Relaxed crystal structures

Ca4Ta2O9 (P-3c1), relaxed in r2SCAN:
{"group": "P-3c1", "cell": {"a": 5.624, "c": 14.736}, "sites": [["Ta", "4c", 0, 0, 0.1464], ["Ca", "4d", "1/3", "2/3", 0.0245], ["Ca", "4d", "1/3", "2/3", 0.3051], ["O", "6f", 0.2616, 0, 0.25], ["O", "12g", 0.0402, 0.3233, 0.911]]}

Tl2Si4O9 (P63/m), relaxed in r2SCAN:
{"group": "P6_3/m", "cell": {"a": 6.741, "c": 9.534}, "sites": [["Tl", "4f", "1/3", "2/3", 0.061], ["Si", "2b", 0, 0, 0], ["Si", "6h", 0.368, 0.229, 0.25], ["O", "6h", 0.4995, 0.0783, 0.25], ["O", "12i", 0.2323, 0.1982, 0.1069]]}

La4Y2O9 (P21/c), relaxed in r2SCAN:
{"group": "P2_1/c", "cell": {"a": 10.643, "b": 5.948, "c": 18.46, "beta": 124.99}, "sites": [["La", "2a", 0, 0, 0], ["La", "2d", 0.5, 0, 0.5], ["La", "4e", 0.0526, 0.0225, 0.3954], ["La", "4e", 0.2827, 0.5059, 0.7657], ["La", "4e", 0.3846, 0.015, 0.0729], ["Y", "4e", 0.1674, 0.5097, 0.3322], ["Y", "4e", 0.3335, 0.498, 0.1679], ["O", "4e", 0.0613, 0.6799, 0.7468], ["O", "4e", 0.1358, 0.6463, 0.4368], ["O", "4e", 0.1656, 0.1865, 0.5395], ["O", "4e", 0.1852, 0.6979, 0.6308], ["O", "4e", 0.2032, 0.1294, 0.7263], ["O", "4e", 0.2646, 0.198, 0.4125], ["O", "4e", 0.3948, 0.6881, 0.4014], ["O", "4e", 0.4591, 0.637, 0.11], ["O", "4e", 0.4704, 0.1753, 0.2088]]}

La4Y2O9 (C2/m), relaxed in r2SCAN:
{"group": "C2/m", "cell": {"a": 13.802, "b": 3.845, "c": 8.985, "beta": 103.03}, "sites": [["La", "4i", 0.642, 0, 0.5219], ["Y", "4i", 0.6974, 0, 0.1328], ["La", "4i", 0.9734, 0, 0.1899], ["O", "4i", 0.1586, 0, 0.3243], ["O", "4i", 0.8209, 0, -0.0031], ["O", "4i", 0.8293, 0, 0.3198], ["O", "4i", 0.4882, 0, 0.3424], ["O", "2b", 0, 0.5, 0]]}
